Relaxed structures: amorphous Al63B37 oxynitride with 32% N

A learned potential made each cell by melting and quenching, and DFT then relaxed it at 0 K.

A cell of the glass, with its volume free (Al28B16N18O39), relaxed in r2SCAN+rVV10:
101
Lattice="10.1582 0 0 0 10.1582 0 0 0 10.1582" pbc="T T T"
O 6.407 4.261 0.112
Al 5.632 2.695 0.523
O 9.992 1.374 0.742
O 4.264 5.667 0.741
B 1.076 1.869 1.045
Al 2.998 4.196 0.969
O 2.221 1.01 1.122
N 1.317 3.251 1.091
Al 7.784 0.143 1.233
Al 7.96 7.408 1.174
O 6.737 1.661 1.441
O 1.493 8.809 1.396
O 6.789 8.813 1.523
Al 9.868 4.195 1.601
O 9.262 8.533 1.561
B 3.616 6.376 1.738
N 4.334 3.131 1.885
O 8.437 5.934 2.048
B 0.352 8.233 1.96
O 2.504 5.586 2.133
N 8.197 3.531 2.245
N 3.953 7.596 2.24
Al 3.501 1.532 2.287
B 7.682 4.85 2.442
B 7.44 2.291 2.581
Al 5.356 8.684 2.59
O 4.327 0.039 2.87
O 8.308 0.953 2.865
Al 2.452 8.316 2.852
O 6.464 5.178 3.04
O 0.82 7.433 3.025
O 0.266 4.537 3.216
Al 5.223 3.917 3.456
O 6.461 2.536 3.77
Al 1.451 5.759 3.757
B 9.058 0.684 4.018
O 2.921 1.512 3.988
O 6.006 8.009 4.028
O 10.092 9.985 4.093
B 3.688 0.197 4.285
Al 6.106 6.365 4.459
N 2.675 9.17 4.495
O 2.487 4.398 4.593
Al 9.756 4.226 4.844
N 4.761 5.106 4.871
O 8.696 1.404 5.123
N 2.64 6.729 5.137
Al 2.319 2.75 5.171
O 4.703 0.267 5.259
O 0.216 5.798 5.26
Al 7.276 2.462 5.377
B 3.354 5.295 5.405
B 3.149 8.042 5.356
Al 1.025 9.513 5.373
O 0.578 2.874 5.461
N 8.189 3.984 5.719
N 6.911 6.207 6.095
B 4.858 9.625 6.347
Al 1.159 6.601 6.427
O 1.342 0.659 6.52
B 7.782 5.135 6.454
O 3.879 8.468 6.473
Al 9.975 1.768 6.631
O 0.577 8.275 6.578
N 3.165 2.234 6.675
Al 5.268 5.357 6.83
O 6.845 1.703 6.933
N 3.387 5.01 6.94
B 2.431 1.244 7.26
O 9.099 0.449 7.469
N 5.645 9.619 7.485
N 5.75 3.766 7.659
Al 7.353 0.006 7.838
B 6.775 2.801 7.826
Al 3.987 3.332 7.827
O 8.162 5.387 7.83
O 8.053 8.452 7.763
Al 7.172 6.969 7.864
B 2.494 5.08 8.076
N 1.236 5.775 8.075
Al 9.787 8.649 8.099
O 0.287 2.378 8.319
N 5.324 6.674 8.274
Al 4.628 8.351 8.339
O 2.698 0.831 8.57
O 7.802 2.809 8.759
B 0.179 5.994 9.101
B 3.985 0.547 9.207
Al 9.545 1.002 9.199
N 2.814 4.1 9.167
O 9.861 7.239 9.217
O 0.538 9.716 9.177
Al 0.993 3.62 9.344
Al 8.037 4.473 9.371
O 4.76 1.659 9.496
O 7.942 0.23 9.636
N 3.861 9.34 9.695
N 9.82 4.829 9.914
Al 5.648 5.82 9.85
O 7.261 6.622 9.933
Al 2.048 9.711 10.07

A cell of the glass, with its volume free (Al28B17N19O39), relaxed in r2SCAN+rVV10:
103
Lattice="10.2616 0 0 0 10.2616 0 0 0 10.2616" pbc="T T T"
Al 7.804 9.558 0.201
Al 4.775 9.989 0.266
O 3.559 2.953 0.387
N 9.93 3.849 0.496
B 4.467 6.796 0.473
O 7.451 7.89 0.685
Al 2.58 4.449 0.757
B 4.802 2.633 0.87
O 7.863 5.293 0.893
O 5.411 1.371 0.996
O 0.068 1.523 1.021
Al 7.207 2.058 1.048
N 4.622 8.265 1.036
O 5.738 3.592 1.104
B 8.717 4.224 1.121
N 3.363 6.099 1.133
Al 2.655 7.89 1.054
B 0.422 2.856 1.202
O 7.969 0.479 1.578
O 1.557 3.241 1.893
Al 6.221 7.78 1.944
N 8.097 3.372 2.171
Al 9.675 0.501 2.304
Al 6.569 4.55 2.339
O 1.993 0.267 2.648
N 5.865 6.199 2.8
O 9.713 9.121 2.802
N 2.495 8.111 2.857
Al 3.807 6.431 3.081
B 2.879 9.585 3.115
Al 2.019 1.967 3.248
O 6.843 8.682 3.368
N 3.839 2.289 3.488
O 3.508 4.71 3.452
N 10.198 1.666 3.618
Al 0.816 8.195 3.606
Al 8.927 2.989 3.739
B 4.303 3.624 3.657
N 4.114 10.027 3.725
O 5.741 3.77 3.852
N 9.697 6.952 3.922
Al 8.52 8.397 3.956
B 4.42 1.132 4.092
B 9.631 5.677 4.257
B 5.886 6.406 4.282
Al 5.331 8.87 4.362
N 9.594 4.409 4.643
O 7.738 2.093 4.688
N 4.665 7.148 4.686
B 0.446 1.558 4.948
O 1.217 9.021 5.045
O 1.746 1.978 5.095
O 6.935 6.078 5.07
O 5.362 1.316 5.173
Al 6.329 3.01 5.402
O 8.727 9.408 5.424
Al 8.322 0.85 5.774
O 5.8 9.276 5.959
N 10.074 1.24 6.24
Al 0.166 9.613 6.195
B 5.684 0.354 6.332
O 5.047 3.753 6.394
Al 9.687 4.393 6.529
Al 4.353 7.566 6.527
O 7.686 3.865 6.597
O 1.205 3.999 6.718
Al 7.193 5.749 6.804
O 9.049 6.125 6.786
O 6.994 0.909 6.904
Al 1.349 2.204 6.992
N 3.318 8.885 7.235
O 5.769 6.755 7.346
B 3.487 10.246 7.42
O 4.808 0.61 7.457
O 2.493 0.955 7.535
B 4.716 3.331 7.628
O 0.942 6.46 7.699
Al 2.245 4.967 7.849
B 9.852 6.656 7.773
O 0.478 8.934 7.757
N 3.498 6.328 7.863
O 3.403 3.345 8.088
Al 2.123 7.845 8.192
O 9.552 4.075 8.341
B 4.848 6.368 8.408
O 5.75 2.892 8.478
Al 7.72 3.613 8.464
Al 6.403 1.204 8.573
O 7.363 5.323 8.562
O 9.237 7.436 8.768
B 9.794 8.761 8.776
N 0.88 2.33 8.947
Al 2.721 1.878 9.21
B 0.327 3.749 9.333
Al 9.674 1.33 9.548
N 7.888 2.067 9.511
O 1.582 4.624 9.515
N 9.293 9.81 9.512
O 6.301 9.98 9.582
N 5.361 6.375 9.734
O 3.393 0.425 9.866
Al 7.245 6.404 9.903
O 1.815 8.109 9.882

A cell of the glass, with its volume free (Al28B16N18O39), relaxed in r2SCAN+rVV10:
101
Lattice="10.3596 0 0 0 10.3596 0 0 0 10.3596" pbc="T T T"
B 9.501 6.019 0.044
O 0.312 0.261 0.158
B 2.77 3.178 0.336
O 2.059 4.407 0.344
Al 6.943 9.177 0.893
N 3.15 10.103 1.144
B 9.875 0.24 1.267
O 2.195 2.395 1.322
Al 8.484 4.352 1.342
Al 4.867 0.471 1.369
O 7.655 2.701 1.355
O 5.368 6.639 1.438
N 8.645 9.851 1.423
O 9.627 6.14 1.468
Al 4.069 8.158 1.548
O 10.052 3.703 1.906
Al 1.451 3.926 2.078
B 8.835 8.63 2.142
N 5.506 9.264 2.08
O 7.713 7.83 2.248
Al 2.1 0.764 2.282
O 0.051 0.977 2.326
O 5.294 1.985 2.253
B 10.208 6.819 2.541
O 2.959 7.225 2.488
O 7.257 4.871 2.594
O 10.051 8.186 2.597
Al 6.585 6.503 2.689
O 2.743 4.818 2.789
Al 6.742 3.148 3.058
Al 9.868 2.488 3.169
B 2.825 6.089 3.194
B 4.581 2.316 3.429
O 0.438 6.115 3.498
N 3.283 1.644 3.641
O 1.149 2.881 3.714
Al 5.82 9.056 3.842
N 1.716 10.042 3.909
O 5.774 7.21 4.077
N 8.35 2.857 4.167
N 5.293 3.171 4.301
B 2.326 2.544 4.367
B 0.519 10.257 4.367
N 6.615 0.11 4.625
O 2.824 6.269 4.644
O 4.211 9.001 4.636
Al 3.283 0.094 4.867
Al 8.093 1.135 4.899
Al 4.262 7.288 5.046
N 9.833 0.416 5.086
Al 1.018 6.201 5.154
O 8.11 6.188 5.253
Al 8.57 4.492 5.371
O 2.608 2.958 5.601
O 0.051 4.762 5.685
B 6.078 0.724 5.789
Al 4.368 2.872 5.869
N 4.671 0.97 6.16
O 0.986 7.58 6.181
B 8.032 7.088 6.284
B 10.168 0.822 6.424
O 7.146 1.476 6.423
O 8.174 8.427 6.366
O 2.749 10.072 6.616
O 4.598 6.983 6.673
O 9.784 2.044 6.843
Al 10.209 3.767 7.135
Al 1.466 8.925 7.079
B 3.951 0.234 7.212
N 8.324 4.037 7.206
O 4.477 3.895 7.303
O 0.311 10.335 7.407
O 7.723 6.665 7.639
Al 7.909 2.337 7.734
Al 4.411 5.665 7.685
O 6.603 9.795 8.093
Al 7.686 8.393 8.187
O 1.025 3.888 8.307
Al 7.543 5.14 8.499
O 2.821 6.125 8.547
N 4.262 0.035 8.559
N 1.741 8.428 8.886
O 9.517 8.674 8.949
Al 9.848 0.079 9.027
O 6.603 2.728 8.969
Al 5.096 3.597 8.982
N 5.677 5.36 9.011
B 5.684 10.306 8.961
O 8.601 1.306 9.09
B 2.861 7.408 9.149
B 0.336 7.87 9.19
Al 1.448 5.202 9.26
N 0.241 6.555 9.629
Al 3.108 9.588 9.774
O 6.934 7.974 9.886
O 3.873 2.922 9.994
N 3.926 7.834 9.958
N 8.482 5.125 10.06
Al 5.574 6.824 10.086
N 6.102 0.341 10.322
Al 7.29 1.728 10.293

A cell of the glass, with its volume free (Al28B16N18O39), relaxed in r2SCAN+rVV10:
101
Lattice="10.3667 0 0 0 10.3667 0 0 0 10.3667" pbc="T T T"
N 8.402 0.156 0.172
Al 2.969 1.032 0.265
Al 0.669 3.059 0.312
O 4.818 3.846 0.599
B 7.638 5.686 0.587
N 3.113 9.483 0.616
O 4.293 6.852 0.655
O 9.868 3.971 1.151
B 0.861 7.969 1.191
N 1.507 1.709 1.317
B 5.543 0.337 1.407
B 8.101 0.594 1.541
O 4.504 1.359 1.471
O 1.414 6.73 1.476
N 8.275 5.752 1.748
O 6.776 0.897 1.853
O 7.171 8.297 1.936
Al 3.046 6.778 1.953
B 3.648 9.228 1.954
B 9.029 4.48 2.078
N 5.062 9.459 2.105
Al 5.063 2.909 2.154
Al 0.428 0.432 2.325
N 0.651 8.932 2.281
O 9.098 0.79 2.441
B 6.024 8.532 2.68
Al 2.022 2.384 2.933
N 2.998 8.428 3.043
O 3.603 3.143 3.145
O 6.283 3.653 3.066
Al 7.537 6.908 3.067
B 1.558 8.571 3.339
N 8.713 3.953 3.356
O 3.469 5.964 3.473
B 7.321 4.311 3.657
O 1.365 0.996 3.816
O 1.33 3.783 3.83
N 5.834 7.644 3.804
Al 2.981 4.458 4.179
Al 4.117 7.505 4.29
O 7.064 5.487 4.355
O 8.392 7.627 4.449
Al 10.04 3.855 4.573
O 1.087 8.331 4.681
Al 9.653 8.52 5.13
O 9.772 2.231 5.311
B 8.923 1.138 5.476
Al 6.818 6.987 5.533
Al 1.016 1.135 5.579
O 7.583 1.055 5.637
N 9.831 10.338 5.685
O 10.207 5.046 5.795
N 3.365 4.391 5.945
O 3.623 7.999 5.888
Al 2.089 8.686 6.22
O 2.294 0.03 6.281
O 6.24 8.699 6.343
B 2.537 3.445 6.396
Al 6.453 0.05 6.538
O 5.298 6.372 6.659
N 1.865 2.382 6.756
O 7.747 6.294 6.923
O 9.351 8.419 6.898
B 9.677 9.726 7.031
Al 4.732 4.794 7.106
Al 9.093 5.124 7.065
O 4.887 0.728 7.218
O 6.018 3.648 7.271
Al 4.875 7.984 7.314
Al 3.065 1.139 7.589
O 8.417 3.584 7.584
O 1.338 8.249 7.717
B 7.142 3.323 7.919
O 7.135 0.166 8.207
N 9.842 0.114 8.258
O 9.539 5.985 8.573
Al 7.813 6.748 8.627
O 3.699 8.64 8.555
O 1.999 5.945 8.66
Al 0.608 6.948 8.722
B 0.545 0.98 8.802
Al 5.614 1.225 8.834
N 4.041 4.657 8.903
N 1.882 0.56 9.026
O 7.027 2.42 9.044
O 5.948 7.996 9.018
Al 8.514 1.329 9.051
B 2.571 4.885 9.198
N 4.014 2.057 9.286
Al 2.099 9.09 9.258
O 10.235 2.096 9.372
O 8.365 8.193 9.41
Al 7.075 9.352 9.618
B 4.234 3.386 9.697
N 6.915 5.619 9.844
Al 9.598 9.321 9.814
O 2.003 3.986 10.047
N 0.636 8.245 10.143
Al 4.573 8.579 10.136
Al 5.13 5.497 10.205
O 5.624 10.265 10.206

A cell of the glass, with its volume free (Al28B17N19O39), relaxed in r2SCAN+rVV10:
103
Lattice="10.1595 0 0 0 10.1595 0 0 0 10.1595" pbc="T T T"
B 0.843 2.04 0.073
O 6.851 2.093 0.099
O 1.643 0.847 0.342
N 4.604 3.953 0.307
O 9.249 8.925 0.261
Al 8.517 2.931 0.415
Al 0.518 7.827 0.377
N 1.615 3.207 0.561
B 4.863 5.344 0.824
Al 0.752 4.823 0.917
N 3.863 6.402 0.929
O 6.183 5.582 1.127
B 6.765 1.513 1.436
O 9.21 4.314 1.403
O 6.45 0.162 1.45
N 5.383 8.288 1.547
O 8.321 6.847 1.555
B 4.27 7.443 1.825
Al 1.82 1.734 1.98
O 8.21 1.887 1.956
Al 8.766 8.62 1.98
Al 4.455 3.171 2.06
Al 6.7 6.906 2.23
N 0.547 8.119 2.296
O 5.99 2.358 2.352
N 1.153 5.63 2.507
B 6.036 9.368 2.497
O 3.436 1.823 2.592
O 0.341 2.156 2.752
B 0.703 9.472 2.828
O 9.605 10.125 2.797
B 9.32 1.463 2.94
O 7.277 8.652 2.921
O 4.02 4.508 2.99
B 0.533 6.828 2.998
O 3.718 7.415 3.096
O 1.87 10.138 3.069
Al 9.311 4.884 3.232
Al 2.894 5.765 3.25
Al 7.164 2.832 3.599
N 7.531 4.604 3.704
Al 3.487 0.463 3.765
N 5.17 9.779 3.761
O 6.069 6.583 3.899
O 9.846 6.61 4.1
O 8.621 1.857 4.19
B 6.613 5.392 4.495
Al 4.935 7.937 4.5
O 10.051 4.129 4.715
O 6.158 2.309 5.048
N 2.473 5.987 5.051
Al 5.996 0.535 5.214
O 3.052 1.075 5.41
Al 9.423 2.7 5.504
Al 0.316 5.64 5.613
O 7.564 10.106 5.598
O 6.193 5.08 5.748
O 0.431 9.366 5.716
O 3.553 3.749 5.787
B 2.645 4.739 5.82
N 3.627 8.163 5.754
B 2.667 7.174 5.972
O 6.147 8.245 6.027
B 7.418 8.845 6.043
Al 1.624 0.395 6.229
O 0.56 1.862 6.368
Al 6.48 3.498 6.384
N 8.513 8.249 6.716
B 9.834 8.818 6.685
O 5.105 0.362 6.821
Al 3.904 2.308 6.753
O 8.233 3.239 6.819
N 1.526 4.719 6.774
O 9.144 5.895 6.754
Al 4.723 8.717 7.094
N 1.893 7.177 7.253
B 8.481 6.863 7.432
Al 1.172 3.099 7.508
B 1.949 5.754 7.74
N 5.546 2.758 7.775
O 2.252 9.745 7.751
O 0.137 8.77 8.037
B 8.68 3.816 8.099
B 1.601 8.428 8.111
N 2.673 2.321 8.21
Al 5.793 0.992 8.442
O 9.984 3.734 8.361
N 7.974 6.967 8.745
O 4.654 8.017 8.742
Al 8.385 8.73 8.848
N 2.671 5.383 8.872
O 6.91 9.749 8.882
Al 2.831 0.67 9.13
N 7.815 4.185 9.216
Al 6.074 3.513 9.394
Al 3.366 6.962 9.425
Al 3.017 3.706 9.51
N 4.504 0.495 9.619
O 1.959 8.164 9.551
O 9.732 1.843 9.938
Al 8.4 5.844 10.123
O 0.104 6.168 10.107
Al 5.495 9.214 10.054

A cell of the glass, with its volume free (Al28B16N18O39), relaxed in r2SCAN+rVV10:
101
Lattice="10.1696 0 0 0 10.1696 0 0 0 10.1696" pbc="T T T"
B 7.984 0.186 0.113
B 1.84 6.118 0.292
O 0.502 6.505 0.334
O 2.642 2.379 0.454
O 3.661 9.85 0.666
B 5.352 3.888 1.042
O 4.058 4.413 1.002
N 8.433 6.544 1.05
O 2.68 6.599 1.269
B 9.916 6.66 1.49
Al 8.433 8.435 1.501
N 7.731 0.132 1.57
N 8.49 2.626 1.608
O 1.456 0.633 1.697
B 9.763 3.161 1.798
B 8.592 1.206 2.047
N 0.792 3.576 2.005
Al 2.175 2.247 2.182
N 5.705 3.206 2.204
Al 3.756 5.648 2.245
N 10.102 8.225 2.347
Al 3.718 9.886 2.383
Al 7.268 6.158 2.495
O 3.856 1.511 2.602
O 5.42 6.194 2.686
B 5.118 2.063 2.806
O 0.255 6.024 2.75
O 7.274 7.927 2.93
O 9.477 0.958 3.009
O 5.164 9.142 3.036
Al 0.716 9.805 2.974
Al 7.206 3.048 3.243
Al 6.755 9.915 3.177
B 0.527 7.297 3.29
O 2.468 9.232 3.427
O 7.787 4.793 3.538
Al 1.086 4.486 3.605
N 6.106 1.441 3.661
O 2.829 5.066 3.678
Al 5.472 7.576 3.877
O 1.9 2.593 4.014
O 1.332 7.404 4.377
B 2.518 8.265 4.544
N 8.306 2.716 4.741
O 0.286 9.949 4.681
O 7.782 9.884 4.673
B 8.713 4.226 4.812
O 10.032 4.607 4.838
N 3.83 7.468 4.773
Al 9.084 0.961 4.909
B 2.568 2.066 5.123
Al 3.555 5.665 5.236
O 3.882 2.015 5.256
Al 5.442 1.317 5.398
O 6.626 7.35 5.502
O 5.117 5.124 5.699
B 7.461 2.975 5.94
O 2.479 9.078 5.897
O 5.396 9.715 5.868
Al 7.07 8.998 5.991
O 1.775 1.54 6.166
N 7.853 4.427 6.185
Al 0.992 10.078 6.219
Al 4.131 8.533 6.301
Al 6.527 5.762 6.41
N 6.596 2.105 6.607
O 9.576 1 6.68
O 2.572 5.513 6.675
O 0.581 3.84 7.457
Al 9.116 4.387 7.496
O 7.629 9.57 7.524
Al 1.372 2.314 7.734
O 0.406 9.124 7.669
Al 1.124 5.607 7.797
O 9.55 6.084 7.924
N 4.557 7.707 7.943
Al 6.658 0.883 7.951
Al 3.416 6.215 8.146
O 1.855 7.324 8.078
B 4.064 1.621 8.249
N 3.159 2.582 8.189
Al 9.317 0.175 8.288
B 1.552 8.607 8.255
N 4.909 0.597 8.443
N 6.674 6.179 8.497
O 4.577 4.928 8.671
B 5.794 7.419 8.74
O 2.431 9.449 8.901
O 0.676 1.218 8.995
B 5.856 5.036 9.089
O 8.649 4.173 9.187
N 2.177 5.278 9.344
Al 4.339 9.21 9.334
N 7.829 1.268 9.355
Al 8.474 6.009 9.403
Al 3.21 3.781 9.64
O 5.888 8.258 9.803
O 8.8 9.286 9.929
Al 2.084 0.697 10.142
Al 7.719 2.985 10.059
N 6.261 4.108 10.134
